Relaxed structures from a DFT study of the intrinsic stacking fault on (111) in a random zinc-blende GaAs0.25P0.75 alloy

They can include metastable forms and reference structures, such as a clean host or a free molecule. Learned potentials proposed many of the starting structures, and made any amorphous part.

The alloy (18 As, 72 Ga and 54 P atoms), relaxed in r2SCAN:
144
Lattice="11.6765 -6.7414 0 0 13.4829 0 0 -2.2472 19.1001" pbc="T T T"
Ga 0.002 4.462 0.326
Ga 1.952 7.797 0.345
Ga 9.67 -5.581 0.401
Ga 3.958 -2.218 0.414
Ga 7.785 -2.246 0.384
Ga 2.007 1.144 0.421
Ga 5.854 1.141 0.385
Ga 9.717 1.066 0.359
Ga 3.894 4.497 0.395
Ga 7.712 4.528 0.417
Ga 5.829 7.882 0.406
Ga 0.004 11.219 0.462
P 9.708 -5.622 2.764
P 7.764 -2.263 2.751
P 3.915 -2.226 2.776
P 1.965 1.112 2.79
P 5.826 1.138 2.757
As 9.704 1.139 2.788
As 0.008 4.462 2.761
P 3.911 4.486 2.772
P 7.745 4.512 2.778
As 1.973 7.88 2.781
P 5.854 7.872 2.782
P 0.011 11.252 2.812
Ga 5.85 -1.103 3.517
Ga 9.709 5.612 3.499
Ga 11.668 -4.571 3.567
Ga 7.785 -4.493 3.569
Ga 9.68 -1.159 3.565
Ga 1.971 -1.122 3.572
Ga 3.896 2.247 3.565
Ga 7.717 2.285 3.59
Ga 1.997 5.597 3.605
Ga 5.824 5.634 3.576
Ga 0.002 9.036 3.627
Ga 3.961 9.033 3.588
P 7.776 -4.504 5.941
P 1.962 -1.127 5.944
P 0.004 2.233 5.931
P 3.898 2.265 5.934
P 5.809 5.616 5.946
As 9.72 5.603 5.927
As 5.834 -1.123 5.951
As 9.738 -1.137 5.992
P 7.767 2.262 5.965
P 1.972 5.625 5.961
P 0.016 8.991 5.988
P 3.896 8.991 5.959
Ga 0.04 0.009 6.702
Ga 3.855 0.04 6.743
Ga 1.944 3.377 6.671
Ga 3.896 6.754 6.744
Ga 7.728 6.753 6.707
Ga 5.842 -3.42 6.77
Ga 9.727 -3.445 6.775
Ga 7.776 0.053 6.804
Ga 9.727 3.318 6.773
Ga 5.835 3.38 6.752
Ga 0.062 6.758 6.772
Ga 1.955 10.121 6.752
P 5.838 -3.366 9.133
P 9.709 -3.361 9.141
As 0.003 -0.02 9.131
P 3.926 -0.002 9.104
P 9.724 3.333 9.14
As 1.953 3.388 9.099
P 5.852 3.358 9.122
As 7.758 6.744 9.142
P 0.002 6.759 9.144
P 3.891 6.775 9.116
P 1.954 10.097 9.121
P 7.777 0.008 9.164
Ga 3.894 -2.241 9.865
Ga 7.769 -2.242 9.933
Ga 11.629 -2.22 9.926
Ga 2.013 1.094 9.904
Ga 5.838 1.126 9.943
Ga 9.723 1.112 9.937
Ga 11.673 4.417 9.938
Ga 3.952 4.543 9.879
Ga 1.952 7.863 9.932
Ga 9.722 -5.567 9.979
Ga 7.789 4.438 9.95
Ga 5.784 7.905 9.969
P 9.703 -5.613 12.348
As 3.904 -2.251 12.316
P 7.796 -2.251 12.324
P 11.633 -2.238 12.301
As 1.95 1.116 12.33
P 5.867 1.129 12.333
P 9.718 1.12 12.315
As 3.919 4.524 12.321
P 7.795 4.486 12.331
P 11.648 4.457 12.315
P 1.942 7.871 12.315
P 5.846 7.877 12.345
Ga 11.622 -6.785 13.082
Ga 9.722 -3.37 13.138
Ga 7.791 -0.013 13.12
Ga 11.667 0 13.052
Ga 1.893 3.417 13.095
Ga 9.717 3.355 13.118
Ga 7.771 6.729 13.126
Ga 1.901 10.096 13.132
Ga 5.893 -3.391 13.154
Ga 3.954 0.028 13.182
Ga 5.894 3.349 13.16
Ga 3.9 6.813 13.155
As 11.663 -6.761 15.523
P 5.847 -3.373 15.534
P 9.691 -3.375 15.521
P 7.76 -0.006 15.507
As 11.667 0.005 15.492
As 1.958 3.374 15.536
P 5.864 3.368 15.538
P 9.701 3.377 15.496
P 7.758 6.736 15.516
P 3.926 6.764 15.528
P 1.966 10.118 15.505
P 3.937 -0.014 15.551
Ga 9.665 -5.606 16.323
Ga 3.908 -2.253 16.322
Ga 11.617 -2.278 16.344
Ga 7.77 -2.239 16.318
Ga 2.007 1.077 16.346
Ga 5.851 1.13 16.333
Ga 9.669 1.156 16.266
Ga 11.669 4.415 16.291
Ga 3.954 4.531 16.329
Ga 7.786 4.505 16.328
Ga 1.994 7.892 16.274
Ga 5.848 7.878 16.328
P 9.706 -5.608 18.685
P 7.768 -2.261 18.688
P 11.664 -2.283 18.692
P 3.923 -2.238 18.701
P 1.973 1.117 18.706
P 5.823 1.129 18.7
As 9.694 1.126 18.698
P 3.92 4.483 18.698
P 7.755 4.511 18.704
As 1.979 7.861 18.697
P 5.857 7.867 18.702
As -0.001 11.246 18.722

The alloy (18 As, 72 Ga and 54 P atoms), relaxed in r2SCAN:
144
Lattice="11.6765 -6.7414 0 0 13.4829 0 1.9461 1.1236 19.1" pbc="T T T"
Ga 11.681 -2.28 0.328
Ga 1.951 7.798 0.347
Ga 3.957 -2.22 0.416
Ga 7.782 -2.245 0.387
Ga 2.006 1.145 0.421
Ga 5.858 1.145 0.388
Ga 9.716 1.062 0.357
Ga 3.896 4.496 0.401
Ga 7.707 4.528 0.415
Ga 5.829 7.885 0.409
Ga 9.669 7.899 0.396
Ga 11.684 4.48 0.453
P 7.76 -2.266 2.753
As 11.683 -2.282 2.763
P 1.963 1.109 2.79
P 5.825 1.138 2.759
As 9.702 1.135 2.787
P 3.911 4.484 2.777
P 7.742 4.509 2.776
P 11.687 4.509 2.804
As 1.971 7.877 2.782
P 5.854 7.871 2.785
P 9.706 7.856 2.76
P 3.914 11.254 2.778
Ga 5.848 -1.103 3.519
Ga 9.708 5.608 3.495
Ga 11.666 -4.574 3.565
Ga 9.678 -1.163 3.564
Ga 3.894 2.245 3.568
Ga 7.717 2.284 3.591
Ga 11.676 2.294 3.624
Ga 1.996 5.594 3.607
Ga 5.824 5.633 3.578
Ga 3.96 9.031 3.59
Ga 7.786 8.987 3.57
Ga 1.969 12.358 3.571
P 11.68 -4.506 5.929
P 3.897 2.268 5.937
P 5.812 5.619 5.948
As 9.723 5.602 5.924
P 7.78 8.981 5.942
P 1.963 12.358 5.944
As 5.836 -1.118 5.953
As 9.738 -1.137 5.99
P 7.769 2.264 5.964
P 11.693 2.253 5.986
P 1.973 5.627 5.963
P 3.897 8.994 5.961
Ga 3.854 0.044 6.745
Ga 1.942 3.378 6.675
Ga 3.897 6.756 6.745
Ga 7.733 6.754 6.706
Ga 11.717 6.752 6.697
Ga 9.731 -3.444 6.78
Ga 11.736 0.018 6.764
Ga 7.779 0.055 6.805
Ga 9.728 3.318 6.775
Ga 5.838 3.382 6.751
Ga 1.954 10.123 6.755
Ga 5.846 10.065 6.766
P 9.713 -3.361 9.148
P 3.924 0.001 9.107
P 11.671 0.015 9.134
P 9.722 3.329 9.144
As 1.945 3.386 9.104
P 5.855 3.356 9.119
As 7.763 6.741 9.141
As 11.677 6.723 9.126
P 3.89 6.774 9.115
P 1.949 10.097 9.125
P 5.842 10.118 9.127
P 7.783 0.009 9.166
Ga 7.773 -2.24 9.932
Ga 11.628 -2.21 9.94
Ga 2.006 1.091 9.911
Ga 5.842 1.125 9.939
Ga 9.729 1.109 9.95
Ga 11.664 4.425 9.938
Ga 3.952 4.536 9.869
Ga 1.939 7.854 9.921
Ga 3.898 11.241 9.858
Ga 7.79 4.437 9.954
Ga 5.789 7.906 9.958
Ga 9.726 7.915 9.986
P 7.803 -2.246 12.321
P 11.631 -2.222 12.32
As 1.939 1.116 12.34
P 5.877 1.129 12.327
P 9.727 1.116 12.334
As 3.921 4.517 12.306
P 7.797 4.484 12.337
P 11.632 4.47 12.315
P 1.921 7.857 12.3
P 5.853 7.877 12.331
As 3.91 11.231 12.306
P 9.707 7.872 12.355
Ga 9.724 -3.368 13.143
Ga 7.796 -0.012 13.13
Ga 11.664 0.004 13.131
Ga 9.715 3.349 13.131
Ga 1.893 3.425 13.091
Ga 7.775 6.73 13.127
Ga 11.615 6.701 13.131
Ga 3.893 6.816 13.1
Ga 1.89 10.088 13.067
Ga 5.904 10.091 13.142
Ga 3.958 0.034 13.164
Ga 5.893 3.347 13.157
P 9.71 -3.37 15.526
P 3.933 0.012 15.526
P 7.784 -0.004 15.519
P 11.638 -0.002 15.517
P 5.877 3.346 15.535
As 1.932 3.372 15.529
P 9.702 3.363 15.513
As 3.911 6.75 15.54
P 7.798 6.738 15.517
P 11.64 6.742 15.505
As 1.93 10.116 15.502
P 5.887 10.117 15.519
Ga 7.794 -2.234 16.326
Ga 11.611 -2.226 16.335
Ga 1.94 1.052 16.273
Ga 5.864 1.121 16.342
Ga 9.71 1.127 16.311
Ga 3.959 4.452 16.346
Ga 7.787 4.501 16.32
Ga 11.61 4.523 16.279
Ga 1.887 7.832 16.346
Ga 5.904 7.897 16.344
Ga 9.721 7.874 16.321
Ga 3.953 11.255 16.259
P 7.802 -2.244 18.7
P 11.651 -2.235 18.693
As 1.946 1.137 18.71
P 5.875 1.136 18.714
P 9.712 1.107 18.683
P 3.923 4.49 18.707
P 7.766 4.501 18.692
As 11.639 4.496 18.706
P 1.935 7.828 18.693
P 5.867 7.853 18.708
P 9.696 7.882 18.7
As 3.929 11.229 18.686

The alloy (18 As, 72 Ga and 54 P atoms), relaxed in r2SCAN:
144
Lattice="11.6765 -6.7414 0 0 13.4829 0 -1.9461 1.1236 19.1006" pbc="T T T"
Ga 0.002 4.465 0.334
Ga 1.948 7.798 0.35
Ga 9.671 -5.582 0.401
Ga 3.958 -2.218 0.409
Ga 7.783 -2.249 0.384
Ga 2.005 1.144 0.422
Ga 5.853 1.144 0.378
Ga 9.722 1.066 0.358
Ga 3.896 4.496 0.4
Ga 7.708 4.526 0.413
Ga 5.828 7.883 0.407
Ga 0.006 11.224 0.46
P 7.763 -2.266 2.751
P 3.916 -2.23 2.772
P 1.965 1.109 2.791
P 5.827 1.137 2.752
As 9.707 1.137 2.788
As 0.009 4.462 2.767
P 3.915 4.482 2.776
P 7.746 4.509 2.775
As 1.972 7.876 2.784
P 5.856 7.869 2.783
P 9.709 7.859 2.764
P 0.013 11.252 2.81
Ga 5.848 -1.104 3.514
Ga 9.71 5.61 3.498
Ga 7.786 -4.494 3.571
Ga 9.679 -1.161 3.566
Ga 1.973 -1.124 3.571
Ga -0.008 2.169 3.568
Ga 3.898 2.242 3.565
Ga 7.718 2.284 3.589
Ga 1.999 5.594 3.607
Ga 5.826 5.631 3.578
Ga 0.002 9.037 3.628
Ga 3.962 9.03 3.586
P 1.962 -1.126 5.943
As 5.829 -1.12 5.949
P 0.002 2.237 5.931
P 3.896 2.264 5.933
P 5.808 5.617 5.947
As 9.719 5.605 5.927
P 7.776 8.984 5.943
As 9.736 -1.134 5.993
P 7.765 2.267 5.965
P 1.972 5.626 5.962
P 0.015 8.995 5.988
P 3.894 8.991 5.958
Ga 0.042 0.011 6.697
Ga 3.852 0.042 6.749
Ga 1.945 3.377 6.67
Ga 3.895 6.754 6.746
Ga 7.727 6.757 6.706
Ga 9.728 -3.442 6.781
Ga 7.772 0.056 6.798
Ga 9.727 3.321 6.777
Ga 5.831 3.381 6.754
Ga 0.062 6.76 6.767
Ga 1.955 10.122 6.752
Ga 5.84 10.065 6.767
P 5.836 -3.366 9.129
P 9.714 -3.36 9.149
P 3.922 -0.001 9.112
P 9.727 3.333 9.145
As 1.956 3.384 9.098
P 5.846 3.356 9.125
As 7.758 6.745 9.139
P 0.006 6.757 9.137
P 3.89 6.772 9.119
P 1.956 10.096 9.121
As 0.01 13.464 9.127
P 7.776 0.009 9.156
Ga 3.893 -2.241 9.868
Ga 7.765 -2.239 9.923
Ga 2.01 1.098 9.919
Ga 5.838 1.124 9.944
Ga 9.727 1.103 9.928
Ga 7.784 4.438 9.942
Ga -0.034 4.524 9.927
Ga 3.945 4.541 9.889
Ga 1.951 7.863 9.932
Ga 0.004 11.165 9.939
Ga 9.73 -5.575 9.975
Ga 5.782 7.906 9.965
As 3.902 -2.252 12.32
P 7.79 -2.246 12.31
P 5.866 1.124 12.333
P 9.724 1.104 12.303
P -0.022 4.508 12.303
As 3.907 4.523 12.334
P 7.787 4.485 12.318
P 1.941 7.87 12.317
P 5.839 7.878 12.341
P 9.714 7.86 12.341
P -0.016 11.208 12.317
As 1.945 1.124 12.351
Ga 9.728 -3.364 13.076
Ga 7.794 -0.013 13.122
Ga 9.721 3.345 13.055
Ga -0.004 6.743 13.072
Ga 7.768 6.733 13.107
Ga 1.904 10.088 13.143
Ga -0.048 13.441 13.13
Ga 5.893 -3.39 13.151
Ga 3.949 0.027 13.187
Ga 5.885 3.346 13.153
Ga 1.894 3.417 13.159
Ga 3.893 6.816 13.165
As 9.725 -3.379 15.519
P 0.017 -0.004 15.504
P 7.747 -0.007 15.513
P 1.966 3.363 15.534
P 5.817 3.363 15.527
As 9.717 3.37 15.494
As 0.021 6.737 15.522
P 7.752 6.748 15.49
P 3.908 6.759 15.54
P 1.974 10.117 15.52
P 5.829 10.11 15.53
P 3.902 0.004 15.555
Ga 3.9 -2.241 16.316
Ga 7.729 -2.23 16.332
Ga 1.953 1.124 16.317
Ga 5.831 1.129 16.33
Ga 9.676 1.084 16.333
Ga 3.89 4.507 16.309
Ga 7.725 4.53 16.273
Ga 9.722 7.79 16.278
Ga 2 7.9 16.349
Ga 5.84 7.879 16.331
Ga 0.048 11.254 16.272
Ga 0.058 4.453 16.364
As 9.729 -5.604 18.714
P 3.908 -2.248 18.694
P 7.764 -2.236 18.691
P 1.974 1.136 18.698
P 5.826 1.109 18.695
P 9.72 1.086 18.685
P 0.025 4.492 18.718
P 3.872 4.502 18.685
As 7.75 4.5 18.703
P 1.969 7.853 18.711
P 5.809 7.882 18.706
As 0.032 11.23 18.696

The alloy (18 As, 72 Ga and 54 P atoms), relaxed in r2SCAN:
144
Lattice="11.6765 -6.7414 0 0 13.4829 0 1.9461 1.1236 19.1001" pbc="T T T"
Ga 11.688 -2.273 0.327
Ga 9.724 1.066 0.345
Ga 7.776 -2.251 0.398
Ga 3.952 -2.222 0.412
Ga 5.857 1.141 0.399
Ga 2.012 1.15 0.426
Ga 3.894 4.492 0.4
Ga 7.705 4.523 0.422
Ga 1.956 7.805 0.367
Ga 5.814 7.876 0.41
Ga 9.665 7.897 0.397
Ga 11.69 4.487 0.457
P 7.759 -2.268 2.761
As 11.688 -2.278 2.762
P 1.967 1.115 2.794
P 5.826 1.137 2.769
As 9.707 1.137 2.778
P 3.911 4.482 2.777
P 7.745 4.507 2.782
P 11.691 4.515 2.808
As 1.977 7.882 2.796
P 5.848 7.869 2.785
P 9.706 7.856 2.763
P 3.912 11.252 2.776
Ga 5.845 -1.106 3.522
Ga 9.71 5.609 3.5
Ga 11.666 -4.571 3.566
Ga 9.68 -1.16 3.561
Ga 3.896 2.246 3.576
Ga 7.721 2.281 3.593
Ga 11.676 2.298 3.625
Ga 1.998 5.595 3.611
Ga 5.823 5.63 3.578
Ga 3.963 9.034 3.6
Ga 7.783 8.983 3.571
Ga 1.972 12.363 3.574
P 11.677 -4.505 5.93
P 3.895 2.265 5.944
P 5.808 5.614 5.948
As 9.72 5.602 5.929
P 7.773 8.978 5.944
P 1.961 12.359 5.946
As 5.83 -1.124 5.957
As 9.736 -1.136 5.988
P 7.769 2.262 5.967
P 11.69 2.254 5.986
P 1.971 5.625 5.966
P 3.895 8.991 5.97
Ga 1.94 3.378 6.679
Ga 3.896 6.752 6.749
Ga 7.727 6.751 6.709
Ga 11.716 6.754 6.702
Ga 9.726 -3.444 6.776
Ga 3.853 0.04 6.753
Ga 11.735 0.02 6.765
Ga 7.775 0.052 6.802
Ga 9.727 3.319 6.78
Ga 5.837 3.379 6.754
Ga 1.952 10.124 6.753
Ga 5.843 10.061 6.778
P 9.71 -3.357 9.143
P 3.926 -0.003 9.116
P 11.677 0.022 9.137
P 9.729 3.333 9.15
As 1.949 3.391 9.109
P 5.859 3.356 9.123
As 7.759 6.74 9.143
As 11.682 6.731 9.132
P 3.893 6.768 9.121
P 1.951 10.099 9.122
P 5.841 10.113 9.141
P 7.782 0.007 9.162
Ga 7.77 -2.24 9.93
Ga 11.625 -2.206 9.924
Ga 2.014 1.099 9.911
Ga 5.844 1.124 9.936
Ga 9.725 1.108 9.938
Ga 11.674 4.433 9.935
Ga 3.956 4.531 9.877
Ga 1.951 7.861 9.917
Ga 3.892 11.235 9.866
Ga 7.794 4.437 9.952
Ga 5.786 7.898 9.968
Ga 9.721 7.917 9.97
P 7.796 -2.247 12.308
P 11.63 -2.219 12.289
As 1.946 1.128 12.328
P 5.877 1.126 12.311
P 9.722 1.115 12.306
As 3.917 4.507 12.307
P 7.799 4.483 12.322
P 11.646 4.475 12.301
P 1.938 7.866 12.283
P 5.845 7.866 12.334
P 9.697 7.871 12.324
As 3.905 11.218 12.305
Ga 11.612 -4.449 13.068
Ga 5.896 -1.097 13.123
Ga 9.713 -1.113 13.117
Ga 11.666 2.234 13.051
Ga 7.802 2.25 13.123
Ga 1.89 5.636 13.06
Ga 5.902 5.644 13.139
Ga 9.723 5.621 13.1
Ga 3.89 8.919 13.132
Ga 7.769 9.005 13.123
Ga 1.891 12.317 13.123
Ga 3.962 2.22 13.156
As 11.652 -4.497 15.508
P 5.856 -1.114 15.501
P 9.687 -1.124 15.505
P 3.946 2.227 15.524
P 7.774 2.247 15.51
As 11.665 2.255 15.494
As 1.957 5.61 15.506
P 5.873 5.619 15.518
P 9.704 5.629 15.488
P 3.919 8.982 15.504
P 7.759 8.993 15.51
P 1.954 12.357 15.483
Ga 3.904 11.238 16.226
Ga 7.768 -2.257 16.316
Ga 11.612 -2.213 16.345
Ga 2.002 1.105 16.266
Ga 5.862 1.111 16.33
Ga 9.674 1.098 16.323
Ga 3.963 4.457 16.315
Ga 7.796 4.485 16.31
Ga 11.666 4.569 16.267
Ga 9.66 7.841 16.33
Ga 1.998 7.898 16.331
Ga 5.845 7.857 16.316
P 7.797 -2.252 18.701
P 11.652 -2.232 18.708
As 1.954 1.148 18.713
P 5.875 1.134 18.715
P 9.709 1.101 18.7
P 3.923 4.491 18.693
P 7.767 4.493 18.694
As 11.646 4.507 18.704
P 1.955 7.839 18.692
P 5.852 7.844 18.699
P 9.684 7.874 18.713
As 3.922 11.229 18.673

The alloy (18 As, 72 Ga and 54 P atoms), relaxed in r2SCAN:
144
Lattice="11.6765 -6.7414 0 0 13.4829 0 -1.9461 1.1236 19.1004" pbc="T T T"
Ga -0.007 4.469 0.346
Ga 7.789 -2.256 0.38
Ga 3.957 -2.218 0.414
Ga 2 1.149 0.411
Ga 5.865 1.139 0.396
Ga 9.728 1.061 0.358
Ga 3.894 4.494 0.399
Ga 7.719 4.521 0.411
Ga 1.942 7.803 0.351
Ga 5.828 7.883 0.413
Ga 9.667 7.899 0.413
Ga 0.001 11.227 0.468
P 7.764 -2.269 2.75
P 3.914 -2.23 2.776
P 1.963 1.113 2.784
P 5.83 1.136 2.766
As 9.708 1.137 2.787
As 0.002 4.466 2.775
P 3.911 4.48 2.776
P 7.75 4.507 2.774
As 1.969 7.88 2.786
P 5.855 7.87 2.787
P 9.705 7.86 2.774
P 0.009 11.257 2.815
Ga 5.85 -1.108 3.517
Ga 9.708 5.611 3.508
Ga 7.784 -4.495 3.578
Ga 9.674 -1.159 3.571
Ga 1.972 -1.12 3.57
Ga -0.009 2.17 3.57
Ga 3.895 2.242 3.569
Ga 7.722 2.284 3.594
Ga 1.998 5.596 3.608
Ga 5.827 5.629 3.573
Ga 0 9.039 3.63
Ga 3.961 9.031 3.591
P 1.964 -1.124 5.942
P 0.004 2.237 5.934
P 3.897 2.263 5.938
P 5.812 5.614 5.944
As 9.722 5.603 5.936
P 7.776 8.98 5.949
As 5.836 -1.124 5.953
As 9.737 -1.135 5.996
P 7.773 2.263 5.969
P 1.974 5.625 5.964
P 0.017 8.995 5.989
P 3.898 8.99 5.962
Ga 0.043 0.013 6.704
Ga 3.856 0.039 6.747
Ga 1.944 3.377 6.678
Ga 3.899 6.751 6.744
Ga 7.728 6.753 6.712
Ga 1.956 10.124 6.749
Ga 9.728 -3.443 6.78
Ga 7.775 0.054 6.807
Ga 9.73 3.319 6.785
Ga 5.837 3.378 6.751
Ga 0.062 6.761 6.767
Ga 5.842 10.063 6.777
P 5.835 -3.368 9.141
P 9.706 -3.355 9.146
P 3.923 -0.005 9.111
As 1.945 3.388 9.108
P 5.854 3.354 9.121
As 7.755 6.743 9.147
P 0 6.764 9.137
P 3.89 6.767 9.117
P 1.95 10.099 9.117
As 0.002 13.472 9.133
P 7.777 0.01 9.167
P 9.728 3.334 9.155
Ga 7.766 -2.237 9.932
Ga 2.013 1.096 9.91
Ga 5.837 1.123 9.939
Ga 9.725 1.108 9.939
Ga 7.789 4.437 9.949
Ga -0.052 4.536 9.924
Ga 3.953 4.529 9.875
Ga 1.952 7.862 9.915
Ga 0.003 11.174 9.936
Ga 3.887 11.236 9.866
Ga 9.719 -5.562 9.971
Ga 5.779 7.9 9.966
P 7.793 -2.244 12.311
As 1.95 1.122 12.328
P 5.868 1.123 12.316
P 9.725 1.112 12.306
P -0.042 4.522 12.288
As 3.914 4.504 12.306
P 7.795 4.483 12.317
P 1.942 7.87 12.282
P 5.837 7.87 12.331
P 9.702 7.876 12.324
P -0.016 11.216 12.302
As 3.9 11.219 12.307
Ga -0.006 8.974 13.05
Ga 7.764 -4.478 13.113
Ga 5.886 -1.103 13.131
Ga 9.716 -1.118 13.117
Ga 7.8 2.244 13.11
Ga -0.051 2.293 13.067
Ga 1.892 5.642 13.057
Ga 5.894 5.649 13.133
Ga 9.731 5.617 13.074
Ga 3.887 8.927 13.145
Ga 1.9 12.321 13.149
Ga 3.955 2.221 13.167
P 1.965 -1.121 15.519
P 5.842 -1.125 15.511
P 9.693 -1.131 15.505
As -0.006 2.245 15.507
P 3.934 2.23 15.538
P 7.771 2.237 15.492
As 1.956 5.619 15.503
P 5.859 5.627 15.51
P 9.715 5.624 15.451
As -0.002 8.994 15.493
P 3.913 8.992 15.524
P 7.75 8.991 15.496
Ga 7.798 4.49 16.241
Ga 3.902 -2.251 16.306
Ga 7.765 -2.261 16.302
Ga 2.002 1.107 16.332
Ga 5.855 1.106 16.317
Ga 9.679 1.098 16.303
Ga 3.951 4.465 16.319
Ga 9.664 7.838 16.265
Ga 5.836 7.863 16.324
Ga -0.011 11.307 16.261
Ga -0.05 4.526 16.35
Ga 2 7.896 16.356
As 9.718 -5.601 18.712
P 3.909 -2.248 18.695
P 7.77 -2.247 18.681
P 1.985 1.138 18.716
P 5.832 1.101 18.696
P 9.723 1.085 18.674
P 0.01 4.504 18.717
P 3.88 4.495 18.7
As 7.762 4.49 18.688
P 1.967 7.854 18.724
P 5.806 7.879 18.711
As 0.023 11.24 18.695

The alloy (18 As, 72 Ga and 54 P atoms), relaxed in r2SCAN:
144
Lattice="11.6765 -6.7414 0 0 13.4829 0 0 -2.2472 19.1003" pbc="T T T"
Ga 0 4.464 0.316
Ga 9.663 -5.582 0.42
Ga 7.783 -2.254 0.386
Ga 3.959 -2.214 0.421
Ga 5.858 1.137 0.392
Ga 9.717 1.062 0.369
Ga 2.01 1.153 0.425
Ga 3.896 4.491 0.404
Ga 7.712 4.521 0.418
Ga 1.953 7.797 0.355
Ga 5.826 7.875 0.404
Ga 0.003 11.231 0.451
P 9.704 -5.625 2.778
P 7.763 -2.268 2.753
P 3.916 -2.228 2.781
P 1.967 1.115 2.793
P 5.827 1.135 2.764
As 9.704 1.134 2.794
As 0.007 4.462 2.755
P 3.911 4.48 2.779
P 7.747 4.507 2.779
As 1.974 7.876 2.789
P 5.853 7.867 2.782
P 0.009 11.257 2.803
Ga 5.851 -1.106 3.523
Ga 9.708 5.609 3.506
Ga 11.668 -4.568 3.568
Ga 7.781 -4.495 3.576
Ga 9.68 -1.164 3.567
Ga 1.97 -1.121 3.571
Ga 3.898 2.243 3.575
Ga 7.718 2.283 3.596
Ga 1.996 5.592 3.609
Ga 5.825 5.63 3.577
Ga 0.001 9.04 3.622
Ga 3.963 9.031 3.591
P 7.773 -4.501 5.947
P 1.961 -1.122 5.943
P 0.003 2.242 5.932
P 3.897 2.267 5.943
P 5.81 5.616 5.946
As 9.722 5.606 5.933
As 5.833 -1.122 5.957
As 9.738 -1.135 5.993
P 7.77 2.265 5.969
P 1.971 5.626 5.965
P 0.016 8.998 5.984
P 3.896 8.993 5.963
Ga 0.041 0.016 6.701
Ga 3.854 0.041 6.749
Ga 1.943 3.379 6.681
Ga 3.897 6.753 6.744
Ga 7.728 6.755 6.71
Ga 1.954 10.125 6.75
Ga 5.841 -3.42 6.778
Ga 9.726 -3.443 6.78
Ga 7.776 0.054 6.804
Ga 9.73 3.321 6.782
Ga 5.838 3.381 6.755
Ga 0.061 6.764 6.766
P 5.836 -3.373 9.142
P 9.707 -3.36 9.148
As 0.004 -0.01 9.13
P 3.924 -0.006 9.112
As 1.948 3.385 9.112
P 5.858 3.351 9.124
As 7.758 6.74 9.144
P 0 6.762 9.137
P 3.893 6.764 9.116
P 1.95 10.098 9.119
P 7.778 0.005 9.163
P 9.73 3.333 9.152
Ga 3.889 -2.247 9.864
Ga 7.765 -2.241 9.931
Ga 11.625 -2.209 9.923
Ga 2.013 1.094 9.915
Ga 5.84 1.12 9.939
Ga 9.723 1.106 9.936
Ga 7.793 4.437 9.949
Ga 3.957 4.529 9.876
Ga 1.953 7.86 9.914
Ga 0.001 11.178 9.934
Ga 9.721 -5.568 9.976
Ga 5.783 7.895 9.967
P 9.701 -5.612 12.331
As 3.902 -2.258 12.304
P 7.791 -2.246 12.309
P 11.632 -2.223 12.286
As 1.947 1.121 12.334
P 5.87 1.123 12.315
P 9.719 1.116 12.302
As 3.919 4.505 12.306
P 7.797 4.487 12.319
P 11.654 4.485 12.3
P 1.944 7.871 12.28
P 5.844 7.866 12.333
Ga 11.667 2.241 13.028
Ga 1.892 5.637 13.049
Ga 7.769 -4.48 13.119
Ga 11.619 -4.453 13.074
Ga 5.889 -1.101 13.134
Ga 9.713 -1.117 13.107
Ga 7.794 2.255 13.112
Ga 5.9 5.646 13.143
Ga 9.725 5.616 13.101
Ga 3.896 8.932 13.133
Ga 1.898 -1.166 13.15
Ga 3.955 2.22 13.162
P 7.758 -4.493 15.504
As 11.664 -4.504 15.515
P 1.964 -1.13 15.522
P 5.844 -1.12 15.517
P 9.686 -1.129 15.492
P 3.936 2.227 15.531
P 7.761 2.254 15.495
As 11.668 2.267 15.463
As 1.96 5.611 15.492
P 5.87 5.621 15.524
P 9.706 5.62 15.489
P 3.927 9.001 15.507
Ga 9.66 -5.648 16.311
Ga 7.766 -2.26 16.308
Ga 3.907 -2.247 16.311
Ga 11.618 -2.21 16.331
Ga 2.008 1.1 16.318
Ga 5.857 1.111 16.322
Ga 9.676 1.109 16.258
Ga 3.958 4.459 16.319
Ga 7.793 4.485 16.318
Ga 11.666 4.561 16.282
Ga 1.998 7.907 16.279
Ga 5.84 7.86 16.32
P 9.703 -5.62 18.686
P 7.77 -2.269 18.69
P 11.665 -2.273 18.692
P 3.926 -2.233 18.703
P 1.975 1.123 18.696
P 5.823 1.123 18.701
As 9.697 1.119 18.699
P 3.915 4.471 18.7
P 7.756 4.504 18.706
As 11.673 4.53 18.725
As 1.981 7.864 18.708
P 5.852 7.862 18.703
